Relaxed structures: PbFI on ZrNBr

In the stack, the two sheets are strained by up to about 3% to share a cell.

The stack (Br24F16I16N24Pb16Zr24), relaxed in r2SCAN+rVV10:
120
Lattice="9.4872 0 0 2.3173 14.6303 0 0 0 30.3492" pbc="T T F"
Br 5.396 0.824 7.007
Br 8.75 2.041 7.007
Br 2.619 3.261 7.006
Br 5.976 4.481 7.007
Br 9.329 5.698 7.007
Br 3.198 6.919 7.006
Br 6.555 8.139 7.007
Br 9.908 9.356 7.006
Br 3.777 10.577 7.006
Br 7.134 11.797 7.007
Br 10.488 13.014 7.006
Br 4.357 14.234 7.006
Zr 9.486 0.002 8.981
Zr 3.354 1.22 8.983
Zr 6.71 2.441 8.983
Zr 10.066 3.658 8.982
Zr 3.934 4.877 8.983
Zr 7.289 6.099 8.981
Zr 10.645 7.317 8.98
Zr 4.513 8.535 8.983
Zr 7.868 9.755 8.981
Zr 1.737 10.974 8.98
Zr 5.092 12.193 8.982
Zr 8.448 13.414 8.981
N 7.434 0.43 9.417
N 1.302 1.649 9.418
N 4.657 2.868 9.419
N 8.013 4.086 9.418
N 1.88 5.306 9.417
N 5.235 6.526 9.417
N 8.592 7.744 9.416
N 2.46 8.964 9.416
N 5.816 10.184 9.417
N 9.171 11.402 9.416
N 3.039 12.622 9.416
N 6.394 13.842 9.417
N 3.366 1.196 11.144
N 6.722 2.412 11.143
N 0.59 3.632 11.142
N 3.945 4.851 11.142
N 7.3 6.071 11.138
N 1.168 7.292 11.138
N 4.525 8.509 11.14
N 7.882 9.726 11.139
N 1.75 10.946 11.138
N 5.105 12.168 11.139
N 8.46 13.388 11.138
N 2.328 14.608 11.14
Zr 7.445 0.401 11.576
Zr 1.313 1.623 11.578
Zr 4.669 2.842 11.579
Zr 8.024 4.06 11.575
Zr 1.891 5.281 11.575
Zr 5.248 6.499 11.576
Zr 8.604 7.717 11.574
Zr 2.472 8.938 11.575
Zr 5.828 10.156 11.574
Zr 9.184 11.374 11.572
Zr 3.051 12.595 11.574
Zr 6.407 13.813 11.576
Br 9.334 5.689 13.543
Br 3.198 6.903 13.544
Br 3.794 10.558 13.549
Br 7.15 11.774 13.537
Br 10.5 12.988 13.539
Br 5.402 0.801 13.565
Br 8.76 2.023 13.568
Br 2.628 3.245 13.564
Br 5.982 4.469 13.553
Br 6.556 8.118 13.555
Br 9.92 9.339 13.558
Br 4.364 14.207 13.553
I 2.234 1.091 17.217
I 6.082 2.909 17.216
I 9.935 4.735 17.225
I 4.3 6.569 17.225
I 8.14 8.4 17.216
I 2.487 10.228 17.221
I 6.331 12.061 17.233
I 10.187 13.896 17.23
Pb 5.054 0.174 18.829
Pb 8.9 2 18.828
Pb 3.26 3.826 18.828
Pb 7.107 5.656 18.828
Pb 1.467 7.486 18.829
Pb 5.316 9.314 18.83
Pb 9.165 11.143 18.83
Pb 3.525 12.974 18.829
F 0.311 0.17 20.3
F 6.975 1.085 20.274
F 4.157 1.999 20.301
F 1.34 2.913 20.274
F 8.004 3.829 20.301
F 5.185 4.741 20.274
F 2.365 5.656 20.3
F 9.034 6.571 20.273
F 6.213 7.485 20.3
F 3.39 8.4 20.272
F 10.059 9.314 20.299
F 7.241 10.227 20.272
F 4.419 11.144 20.3
F 11.085 12.056 20.274
F 8.267 12.97 20.3
F 5.447 13.886 20.274
Pb 2.234 1.085 21.743
Pb 6.081 2.914 21.744
Pb 9.928 4.742 21.743
Pb 4.288 6.571 21.743
Pb 8.136 8.4 21.744
Pb 2.496 10.23 21.744
Pb 6.344 12.058 21.743
Pb 10.19 13.887 21.743
I 5.053 0.171 23.354
I 8.901 2 23.354
I 3.261 3.828 23.354
I 7.108 5.658 23.354
I 1.468 7.486 23.354
I 5.316 9.315 23.354
I 9.163 11.143 23.354
I 3.523 12.973 23.354
